Relaxed structures: Bi2Te2S on TiNBr

In the stack, the two sheets are strained by up to about 3% to share a cell.

The stack (Bi24Br28N28S12Te24Ti28), relaxed in r2SCAN+rVV10:
144
Lattice="8.5071 0 0 0.3549 21.8219 0 0 0 30.1697" pbc="T T F"
Br 6.697 0.779 7.006
Br 3.077 2.338 7.006
Br 7.963 3.897 7.007
Br 4.342 5.455 7.007
Br 0.721 7.014 7.007
Br 5.607 8.573 7.006
Br 1.987 10.132 7.006
Br 6.874 11.69 7.006
Br 3.254 13.249 7.006
Br 8.14 14.808 7.007
Br 4.519 16.366 7.007
Br 0.899 17.925 7.007
Br 5.785 19.484 7.006
Br 2.165 21.043 7.006
Ti 2.443 0.779 8.989
Ti 7.33 2.338 8.989
Ti 3.708 3.896 8.99
Ti 0.089 5.456 8.989
Ti 4.975 7.014 8.989
Ti 1.354 8.573 8.989
Ti 6.241 10.132 8.988
Ti 2.621 11.691 8.989
Ti 7.508 13.25 8.99
Ti 3.886 14.808 8.99
Ti 0.266 16.367 8.99
Ti 5.153 17.925 8.991
Ti 1.531 19.483 8.989
Ti 6.418 21.042 8.989
N 4.253 0 9.395
N 0.633 1.559 9.393
N 5.519 3.116 9.392
N 1.899 4.677 9.396
N 6.786 6.235 9.388
N 3.164 7.793 9.395
N 8.052 9.354 9.392
N 4.431 10.911 9.392
N 0.81 12.47 9.396
N 5.697 14.03 9.393
N 2.076 15.587 9.396
N 6.963 17.146 9.395
N 3.342 18.705 9.396
N 8.229 20.262 9.394
N 6.697 0.779 10.085
N 3.076 2.338 10.087
N 7.963 3.896 10.085
N 4.341 5.456 10.086
N 0.722 7.015 10.086
N 5.607 8.573 10.085
N 1.987 10.132 10.086
N 6.874 11.69 10.086
N 3.253 13.249 10.086
N 8.14 14.807 10.087
N 4.519 16.367 10.086
N 0.899 17.925 10.086
N 5.785 19.484 10.087
N 2.166 21.043 10.085
Ti 0 0 10.487
Ti 4.887 1.558 10.489
Ti 1.266 3.117 10.488
Ti 6.152 4.676 10.482
Ti 2.532 6.235 10.491
Ti 7.419 7.795 10.482
Ti 3.797 9.352 10.488
Ti 0.177 10.912 10.49
Ti 5.064 12.47 10.486
Ti 1.444 14.028 10.492
Ti 6.329 15.587 10.49
Ti 2.709 17.146 10.491
Ti 7.596 18.705 10.489
Ti 3.974 20.263 10.492
Br 4.256 0.002 12.484
Br 0.635 1.549 12.47
Br 5.529 3.122 12.469
Br 1.897 4.671 12.481
Br 6.785 6.234 12.456
Br 3.166 7.799 12.481
Br 8.042 9.347 12.47
Br 4.428 10.921 12.47
Br 0.807 12.468 12.484
Br 5.688 14.033 12.473
Br 2.077 15.588 12.482
Br 6.963 17.146 12.481
Br 3.34 18.704 12.482
Br 8.238 20.259 12.473
Te 0.359 2.612 16.114
Te 4.608 2.6 16.114
Te 2.549 6.24 16.111
Te 6.802 6.241 16.129
Te 0.489 9.882 16.115
Te 4.737 9.869 16.114
Te 2.671 13.513 16.1
Te 6.926 13.512 16.11
Te 4.851 17.149 16.1
Te 0.6 17.155 16.1
Te 2.782 20.79 16.099
Te 7.031 20.792 16.109
Bi 0.306 0.166 17.894
Bi 4.558 0.167 17.895
Bi 2.491 3.805 17.898
Bi 6.745 3.803 17.902
Bi 0.426 7.441 17.902
Bi 4.676 7.442 17.902
Bi 2.61 11.079 17.896
Bi 6.865 11.079 17.899
Bi 0.543 14.715 17.892
Bi 4.795 14.715 17.892
Bi 2.727 18.352 17.89
Bi 6.982 18.351 17.892
S 2.456 1.382 19.648
S 6.711 1.382 19.647
S 0.389 5.02 19.647
S 4.643 5.019 19.65
S 2.576 8.658 19.648
S 6.831 8.657 19.647
S 0.51 12.295 19.645
S 4.765 12.295 19.647
S 2.696 15.931 19.646
S 6.95 15.931 19.645
S 0.627 19.569 19.644
S 4.881 19.566 19.647
Bi 0.354 2.596 21.394
Bi 4.607 2.598 21.393
Bi 2.541 6.234 21.394
Bi 6.793 6.234 21.393
Bi 0.472 9.87 21.394
Bi 4.725 9.871 21.394
Bi 2.658 13.508 21.394
Bi 6.91 13.508 21.394
Bi 0.59 17.145 21.394
Bi 4.843 17.146 21.393
Bi 2.777 20.783 21.394
Bi 7.029 20.782 21.394
Te 0.297 0.161 23.178
Te 4.55 0.16 23.178
Te 2.483 3.798 23.178
Te 6.736 3.798 23.178
Te 0.415 7.435 23.178
Te 4.668 7.435 23.178
Te 2.601 11.072 23.178
Te 6.855 11.072 23.178
Te 0.534 14.709 23.178
Te 4.787 14.708 23.178
Te 2.72 18.346 23.178
Te 6.973 18.346 23.178
